Relaxed structures from a DFT study of Rh on Ta's site at the top of the slip by 1/2[1-11] on (110) in Ta (Im-3m)

They can include metastable forms and reference structures, such as a clean host or a free molecule. Learned potentials proposed many of the starting structures, and made any amorphous part.

A guest at one site (RhTa107), relaxed in r2SCAN with the slip held:
108
Lattice="7.6326 -5.3971 0 1.9081 10.7941 0 -1.4311 0 21.1746" pbc="T T T"
Ta 5.723 -4.048 1.099
Ta 1.91 -1.35 1.098
Ta 4.769 -1.348 1.092
Ta 7.632 -1.349 1.099
Ta 6.678 1.346 1.1
Ta 0.956 1.354 1.092
Ta 3.819 1.353 1.1
Ta 2.863 4.05 1.102
Ta 5.723 4.047 1.101
Ta 8.585 4.044 1.094
Ta 1.909 6.743 1.101
Ta 4.769 6.746 1.093
Ta 3.817 -2.7 3.42
Ta 6.69 -2.701 3.44
Ta 0.002 -0.001 3.435
Ta 2.861 0.014 3.431
Ta 5.729 -0.004 3.448
Ta 1.907 2.706 3.448
Ta 4.769 2.699 3.447
Ta 7.633 2.694 3.449
Ta 3.81 5.401 3.45
Ta 6.681 5.382 3.433
Ta 2.853 8.097 3.443
Ta 0.951 5.399 3.451
Ta 5.703 -4.032 5.72
Ta 1.933 -1.366 5.719
Ta 4.772 -1.357 5.761
Ta 7.633 -1.37 5.779
Ta 0.958 1.332 5.764
Ta 3.818 1.35 5.768
Ta 6.684 1.342 5.778
Ta 5.722 4.046 5.77
Ta 2.855 4.057 5.777
Ta 8.584 4.066 5.767
Ta 1.907 6.769 5.781
Ta 4.767 6.752 5.761
Rh 0.004 0.002 7.958
Ta 6.709 -2.843 8.114
Ta 3.816 -2.699 8.102
Ta 5.714 -0.088 8.126
Ta 2.863 0.013 8.055
Ta 1.926 2.716 8.119
Ta 4.77 2.697 8.112
Ta 7.615 2.683 8.122
Ta 0.954 5.399 8.129
Ta 6.677 5.383 8.056
Ta 3.825 5.484 8.125
Ta 2.83 8.238 8.111
Ta 1.39 0.011 10.505
Ta 8.152 5.387 10.501
Ta 5.258 -2.68 10.562
Ta 4.249 0.01 10.572
Ta 7.138 0.017 10.599
Ta 0.482 2.747 10.603
Ta 3.338 2.696 10.591
Ta 6.202 2.701 10.59
Ta 2.403 5.373 10.599
Ta 5.292 5.395 10.571
Ta 1.427 8.038 10.604
Ta 4.28 8.086 10.56
Ta 3.335 -1.36 12.922
Ta 6.195 -1.35 12.931
Ta -0.482 1.342 12.9
Ta 2.374 1.332 12.911
Ta 5.236 1.349 12.927
Ta 1.433 4.044 12.933
Ta 4.303 4.051 12.925
Ta 7.167 4.065 12.908
Ta 0.475 6.748 12.934
Ta 3.344 6.748 12.93
Ta 6.208 6.756 12.922
Ta 2.392 9.45 12.901
Ta 5.252 -2.7 15.241
Ta 1.43 -0.004 15.24
Ta 4.291 -0.005 15.243
Ta 0.482 2.69 15.241
Ta 3.343 2.694 15.245
Ta 6.197 2.704 15.244
Ta 5.249 5.402 15.241
Ta 8.11 5.401 15.239
Ta 1.427 8.102 15.239
Ta 4.29 8.097 15.24
Ta 7.154 0.001 15.251
Ta 2.386 5.398 15.251
Ta 3.34 -1.349 17.588
Ta 6.205 -1.349 17.59
Ta -0.474 1.348 17.586
Ta 2.385 1.348 17.588
Ta 5.249 1.351 17.594
Ta 1.432 4.047 17.592
Ta 4.29 4.047 17.59
Ta 7.152 4.048 17.587
Ta 0.476 6.746 17.59
Ta 3.338 6.747 17.589
Ta 6.202 6.748 17.587
Ta 2.384 9.443 17.584
Ta 5.248 -2.701 19.93
Ta 1.429 0 19.927
Ta 4.293 0.001 19.933
Ta 7.154 0.002 19.931
Ta 0.478 2.698 19.928
Ta 3.34 2.7 19.932
Ta 6.201 2.699 19.93
Ta 2.383 5.397 19.932
Ta 5.25 5.396 19.929
Ta 8.11 5.395 19.927
Ta 1.431 8.097 19.931
Ta 4.295 8.096 19.924

A guest at one site (RhTa107), relaxed in r2SCAN with the slip held:
108
Lattice="7.6326 -5.3971 0 1.9081 10.7941 0 -1.4311 0 21.1746" pbc="T T T"
Ta 5.731 -4.053 1.103
Ta 7.638 -1.351 1.102
Ta 1.904 -1.346 1.103
Ta 4.769 -1.35 1.075
Ta 6.676 1.345 1.101
Ta 0.955 1.351 1.108
Ta 3.81 1.354 1.101
Ta 2.86 4.047 1.108
Ta 5.724 4.047 1.102
Ta 8.589 4.048 1.108
Ta 1.909 6.746 1.102
Ta 4.773 6.75 1.102
Ta 3.822 -2.693 3.441
Ta 6.667 -2.692 3.413
Ta 2.875 -0.008 3.412
Ta 5.72 -0.005 3.441
Ta 4.761 2.694 3.446
Ta 7.634 2.698 3.442
Ta 0.951 5.386 3.45
Ta 3.815 5.397 3.441
Ta 6.688 5.403 3.447
Ta 2.865 8.107 3.449
Ta 0.01 0.014 3.451
Ta 1.898 2.684 3.453
Ta 5.749 -4.048 5.745
Rh 0.955 1.347 5.719
Ta 3.791 1.35 5.742
Ta 7.642 -1.384 5.753
Ta 1.899 -1.313 5.753
Ta 4.77 -1.35 5.751
Ta 6.665 1.329 5.752
Ta 5.725 4.048 5.758
Ta 8.573 4.027 5.751
Ta 2.875 4.069 5.751
Ta 1.909 6.747 5.755
Ta 4.784 6.766 5.751
Ta 3.812 -2.688 8.088
Ta 6.664 -2.698 8.109
Ta 0.006 0.008 8.058
Ta 2.877 -0.001 8.105
Ta 5.73 -0.013 8.088
Ta 1.903 2.692 8.06
Ta 4.759 2.679 8.087
Ta 7.635 2.706 8.095
Ta 0.953 5.38 8.088
Ta 3.813 5.39 8.096
Ta 6.688 5.413 8.087
Ta 2.865 8.115 8.088
Ta 5.241 -2.701 10.587
Ta 1.429 -0.002 10.557
Ta 4.301 0.003 10.585
Ta 7.155 0.007 10.576
Ta 0.478 2.7 10.559
Ta 3.332 2.694 10.559
Ta 6.204 2.704 10.574
Ta 2.381 5.392 10.578
Ta 5.246 5.397 10.576
Ta 8.118 5.398 10.558
Ta 1.435 8.097 10.579
Ta 4.292 8.09 10.576
Ta 3.34 -1.349 12.927
Ta 6.202 -1.349 12.927
Ta 2.384 1.347 12.921
Ta -0.475 1.351 12.922
Ta 5.246 1.353 12.926
Ta 1.43 4.044 12.923
Ta 4.29 4.049 12.925
Ta 7.157 4.047 12.924
Ta 0.479 6.746 12.929
Ta 3.338 6.745 12.929
Ta 6.202 6.745 12.927
Ta 2.386 9.447 12.923
Ta 5.247 -2.698 15.247
Ta 1.43 0 15.243
Ta 4.293 -0.001 15.246
Ta 7.158 -0.001 15.25
Ta 0.478 2.697 15.247
Ta 3.341 2.699 15.243
Ta 6.202 2.697 15.25
Ta 2.386 5.397 15.25
Ta 5.246 5.398 15.246
Ta 8.108 5.398 15.245
Ta 1.429 8.096 15.248
Ta 4.293 8.097 15.249
Ta 6.204 -1.351 17.595
Ta 3.337 -1.348 17.59
Ta 2.384 1.35 17.591
Ta 5.25 1.348 17.594
Ta -0.478 1.35 17.594
Ta 1.435 4.048 17.593
Ta 4.294 4.047 17.59
Ta 7.154 4.047 17.593
Ta 0.478 6.745 17.592
Ta 3.338 6.746 17.594
Ta 6.201 6.747 17.594
Ta 2.382 9.447 17.593
Ta 5.247 -2.698 19.939
Ta 1.431 -0.001 19.938
Ta 4.294 0 19.926
Ta 7.156 0 19.935
Ta 0.479 2.7 19.933
Ta 3.341 2.699 19.934
Ta 6.202 2.698 19.936
Ta 2.386 5.396 19.937
Ta 5.246 5.397 19.934
Ta 8.107 5.396 19.934
Ta 1.43 8.096 19.936
Ta 4.293 8.096 19.927

A guest at one site (RhTa107), relaxed in r2SCAN with the slip held:
108
Lattice="7.6326 -5.3971 0 1.9081 10.7941 0 -1.4311 0 21.1746" pbc="T T T"
Ta 5.713 -4.04 1.077
Ta 1.92 -1.359 1.077
Ta 4.766 -1.355 1.1
Ta 7.63 -1.361 1.106
Ta 0.946 1.337 1.121
Ta 3.806 1.344 1.105
Ta 6.681 1.351 1.101
Ta 2.859 4.046 1.101
Ta 5.735 4.055 1.107
Ta 8.594 4.059 1.12
Ta 1.911 6.758 1.106
Ta 4.775 6.752 1.1
Ta 3.816 -2.698 3.428
Ta 6.686 -2.729 3.429
Rh 0 0.001 3.427
Ta 2.834 -0.005 3.427
Ta 5.708 -0.021 3.432
Ta 1.923 2.721 3.432
Ta 4.77 2.698 3.434
Ta 7.617 2.676 3.431
Ta 0.954 5.397 3.433
Ta 3.832 5.418 3.432
Ta 6.707 5.402 3.429
Ta 2.855 8.126 3.43
Ta 4.768 -1.355 5.74
Ta 7.631 -1.36 5.736
Ta 0.946 1.334 5.717
Ta 3.807 1.342 5.736
Ta 6.681 1.352 5.741
Ta 2.859 4.046 5.741
Ta 5.733 4.054 5.737
Ta 8.595 4.062 5.717
Ta 1.91 6.758 5.736
Ta 4.773 6.751 5.74
Ta 5.71 -4.038 5.759
Ta 1.923 -1.359 5.76
Ta 3.816 -2.7 8.104
Ta 6.682 -2.702 8.088
Ta 0 -0.001 8.075
Ta 2.86 -0.003 8.084
Ta 5.726 -0.002 8.089
Ta 1.905 2.69 8.079
Ta 4.77 2.698 8.087
Ta 7.635 2.71 8.079
Ta 0.953 5.398 8.089
Ta 3.814 5.398 8.088
Ta 6.682 5.401 8.084
Ta 2.858 8.098 8.089
Ta 5.251 -2.697 10.578
Ta 1.428 0 10.572
Ta 4.292 0.002 10.575
Ta 7.155 0.001 10.579
Ta 0.479 2.7 10.572
Ta 3.339 2.701 10.575
Ta 6.201 2.695 10.575
Ta 2.385 5.397 10.578
Ta 5.248 5.394 10.575
Ta 8.112 5.396 10.573
Ta 1.428 8.094 10.573
Ta 4.292 8.094 10.579
Ta 3.34 -1.349 12.928
Ta 6.202 -1.35 12.932
Ta -0.475 1.349 12.928
Ta 2.387 1.349 12.926
Ta 5.248 1.349 12.931
Ta 1.432 4.047 12.93
Ta 4.292 4.048 12.928
Ta 7.153 4.048 12.93
Ta 0.477 6.746 12.929
Ta 3.339 6.747 12.93
Ta 6.2 6.746 12.928
Ta 2.384 9.446 12.926
Ta 1.431 0.001 15.25
Ta 7.156 0.001 15.25
Ta 3.34 2.698 15.249
Ta 4.292 8.096 15.246
Ta 5.249 -2.7 15.252
Ta 4.295 -0.001 15.251
Ta 0.479 2.698 15.251
Ta 6.201 2.698 15.252
Ta 2.384 5.396 15.25
Ta 5.247 5.397 15.251
Ta 8.109 5.398 15.253
Ta 1.429 8.098 15.25
Ta 3.34 -1.35 17.59
Ta 6.203 -1.349 17.598
Ta -0.477 1.349 17.598
Ta 2.387 1.349 17.598
Ta 5.248 1.349 17.598
Ta 1.432 4.046 17.598
Ta 4.292 4.047 17.598
Ta 7.154 4.049 17.598
Ta 0.477 6.745 17.598
Ta 3.338 6.748 17.59
Ta 6.201 6.748 17.6
Ta 2.385 9.444 17.6
Ta 5.252 -2.702 19.941
Ta 1.426 0.002 19.94
Ta 4.291 -0.002 19.938
Ta 7.156 0 19.94
Ta 0.474 2.693 19.948
Ta 3.339 2.699 19.94
Ta 6.204 2.703 19.948
Ta 2.387 5.4 19.938
Ta 5.253 5.394 19.941
Ta 1.427 8.1 19.941
Ta 4.293 8.095 19.917
Ta 8.11 5.397 19.952

A guest at one site (RhTa107), relaxed in r2SCAN with the slip held:
108
Lattice="7.6326 -5.3971 0 1.9081 10.7941 0 -1.4311 0 21.1746" pbc="T T T"
Ta 5.759 -4.044 1.09
Ta 7.64 -1.381 1.089
Ta 1.901 -1.318 1.09
Ta 4.771 -1.349 1.092
Rh 0.954 1.349 1.092
Ta 3.782 1.346 1.089
Ta 6.664 1.33 1.089
Ta 5.724 4.048 1.089
Ta 8.571 4.024 1.089
Ta 2.878 4.071 1.09
Ta 1.908 6.746 1.09
Ta 4.785 6.766 1.09
Ta 3.821 -2.694 3.422
Ta 6.666 -2.69 3.446
Ta 0.01 0.012 3.397
Ta 2.873 -0.008 3.445
Ta 5.719 -0.004 3.421
Ta 1.9 2.688 3.399
Ta 4.76 2.693 3.415
Ta 7.635 2.701 3.421
Ta 0.951 5.386 3.416
Ta 3.814 5.394 3.421
Ta 6.69 5.402 3.416
Ta 2.865 8.106 3.416
Ta 5.732 -4.052 5.738
Ta 7.637 -1.353 5.74
Ta 1.904 -1.346 5.74
Ta 0.953 1.35 5.726
Ta 6.677 1.348 5.738
Ta 3.808 1.354 5.737
Ta 2.859 4.046 5.732
Ta 5.725 4.048 5.737
Ta 8.59 4.05 5.733
Ta 1.908 6.746 5.738
Ta 4.773 6.748 5.739
Ta 4.77 -1.349 5.759
Ta 3.816 -2.7 8.096
Ta 6.68 -2.699 8.09
Ta 0.001 0 8.091
Ta 2.863 0.001 8.088
Ta 5.724 -0.002 8.097
Ta 1.908 2.701 8.091
Ta 4.77 2.699 8.089
Ta 7.631 2.7 8.091
Ta 0.954 5.4 8.091
Ta 3.816 5.397 8.09
Ta 6.68 5.395 8.09
Ta 2.86 8.094 8.091
Ta 5.247 -2.698 10.58
Ta 1.431 -0.001 10.579
Ta 4.294 0 10.58
Ta 7.158 0 10.581
Ta 0.478 2.697 10.581
Ta 3.341 2.699 10.579
Ta 6.204 2.7 10.58
Ta 2.386 5.396 10.582
Ta 5.245 5.397 10.578
Ta 8.107 5.397 10.582
Ta 1.43 8.096 10.582
Ta 4.292 8.097 10.58
Ta 6.204 -1.351 12.935
Ta 3.338 -1.349 12.929
Ta 2.385 1.35 12.933
Ta 5.251 1.349 12.933
Ta -0.478 1.35 12.937
Ta 1.434 4.047 12.933
Ta 4.294 4.048 12.93
Ta 7.154 4.048 12.932
Ta 0.478 6.744 12.931
Ta 3.337 6.747 12.932
Ta 6.2 6.748 12.933
Ta 2.382 9.447 12.934
Ta 4.294 0 15.248
Ta 4.292 8.097 15.248
Ta 5.247 -2.698 15.259
Ta 1.43 -0.001 15.258
Ta 7.157 0.001 15.255
Ta 0.478 2.699 15.256
Ta 3.342 2.7 15.255
Ta 6.202 2.698 15.255
Ta 2.386 5.396 15.256
Ta 5.246 5.397 15.254
Ta 8.107 5.396 15.257
Ta 1.43 8.094 15.255
Ta 6.206 -1.352 17.603
Ta 3.34 -1.349 17.58
Ta -0.477 1.349 17.615
Ta 5.244 1.347 17.6
Ta 2.379 1.353 17.603
Ta 1.427 4.043 17.61
Ta 4.292 4.049 17.601
Ta 7.159 4.052 17.61
Ta 0.477 6.746 17.602
Ta 3.342 6.749 17.601
Ta 6.208 6.742 17.603
Ta 2.382 9.447 17.603
Ta 5.232 -2.688 19.912
Ta 1.447 -0.011 19.913
Ta 4.289 -0.004 19.938
Ta 7.152 -0.011 19.943
Ta 3.328 2.693 19.943
Ta 6.204 2.702 19.936
Ta 2.382 5.394 19.936
Ta 5.259 5.403 19.943
Ta 1.434 8.107 19.943
Ta 4.298 8.1 19.939
Ta 0.466 2.684 19.961
Ta 8.121 5.411 19.96

A guest at one site (RhTa107), relaxed in r2SCAN with the slip held:
108
Lattice="7.6326 -5.3971 0 1.9081 10.7941 0 -1.4311 0 21.1746" pbc="T T T"
Ta 5.73 -4.043 1.08
Ta 4.785 -1.36 1.105
Ta 7.629 -1.354 1.079
Ta 1.918 -1.335 1.058
Ta 3.807 1.335 1.058
Ta 6.667 1.342 1.075
Ta 0.94 1.361 1.105
Ta 2.86 4.036 1.075
Ta 5.722 4.045 1.08
Ta 8.597 4.054 1.076
Ta 1.909 6.749 1.08
Ta 4.774 6.759 1.075
Ta 3.812 -2.695 3.42
Ta 6.679 -2.699 3.444
Ta 0.006 -0.002 3.42
Ta 2.862 -0.001 3.408
Ta 5.719 0.003 3.419
Ta 1.912 2.693 3.42
Ta 4.767 2.694 3.41
Ta 7.633 2.698 3.422
Ta 0.951 5.394 3.421
Ta 3.816 5.397 3.42
Ta 6.68 5.399 3.422
Ta 2.864 8.101 3.41
Ta 5.722 -4.048 5.75
Ta 4.772 -1.351 5.739
Ta 1.907 -1.349 5.742
Ta 7.635 -1.35 5.75
Ta 0.954 1.349 5.741
Ta 3.818 1.349 5.742
Ta 6.68 1.348 5.743
Ta 2.863 4.047 5.742
Ta 5.723 4.047 5.742
Ta 8.585 4.049 5.743
Ta 1.908 6.749 5.742
Ta 4.77 6.747 5.743
Ta 3.814 -2.698 8.094
Ta 6.681 -2.7 8.099
Ta 0 0.002 8.096
Ta 2.864 0.001 8.095
Ta 5.726 -0.001 8.094
Ta 1.91 2.698 8.096
Ta 4.771 2.696 8.095
Ta 7.632 2.699 8.097
Ta 0.957 5.397 8.096
Ta 3.815 5.397 8.097
Ta 6.675 5.397 8.095
Ta 2.859 8.098 8.096
Ta 5.245 -2.697 10.582
Ta 1.43 -0.001 10.585
Ta 4.294 -0.002 10.585
Ta 7.159 0 10.585
Ta 0.479 2.698 10.586
Ta 3.342 2.696 10.584
Ta 6.202 2.698 10.584
Ta 2.387 5.397 10.583
Ta 5.245 5.397 10.585
Ta 8.108 5.398 10.586
Ta 1.43 8.098 10.585
Ta 4.291 8.096 10.584
Ta 3.34 -1.349 12.94
Ta 6.204 -1.349 12.93
Ta 2.386 1.349 12.938
Ta 5.249 1.348 12.937
Ta -0.478 1.351 12.941
Ta 1.432 4.047 12.938
Ta 4.293 4.045 12.939
Ta 7.154 4.049 12.937
Ta 0.479 6.747 12.938
Ta 3.339 6.747 12.938
Ta 6.199 6.747 12.931
Ta 2.384 9.446 12.938
Ta 5.246 -2.699 15.236
Ta 1.431 0.001 15.272
Ta 4.287 0.002 15.261
Ta 7.154 -0.002 15.259
Ta 0.481 2.695 15.26
Ta 3.337 2.693 15.27
Ta 6.201 2.699 15.258
Ta 2.386 5.397 15.26
Ta 5.25 5.4 15.259
Ta 8.115 5.394 15.261
Ta 1.434 8.1 15.27
Ta 4.289 8.101 15.261
Ta 3.353 -1.361 17.575
Ta 6.196 -1.354 17.6
Ta 2.375 1.335 17.622
Ta 5.237 1.344 17.604
Ta -0.491 1.36 17.575
Ta 1.428 4.035 17.605
Ta 4.292 4.045 17.6
Ta 7.167 4.055 17.606
Ta 0.479 6.749 17.601
Ta 3.341 6.758 17.605
Ta 6.206 6.751 17.601
Ta 2.395 9.459 17.622
Ta 5.247 -2.699 19.927
Rh 1.431 0 19.927
Ta 4.259 -0.005 19.926
Ta 7.141 -0.02 19.927
Ta 0.485 2.668 19.927
Ta 3.356 2.72 19.927
Ta 6.201 2.699 19.927
Ta 2.385 5.397 19.927
Ta 5.262 5.417 19.928
Ta 8.144 5.402 19.929
Ta 1.415 8.074 19.928
Ta 4.286 8.127 19.928
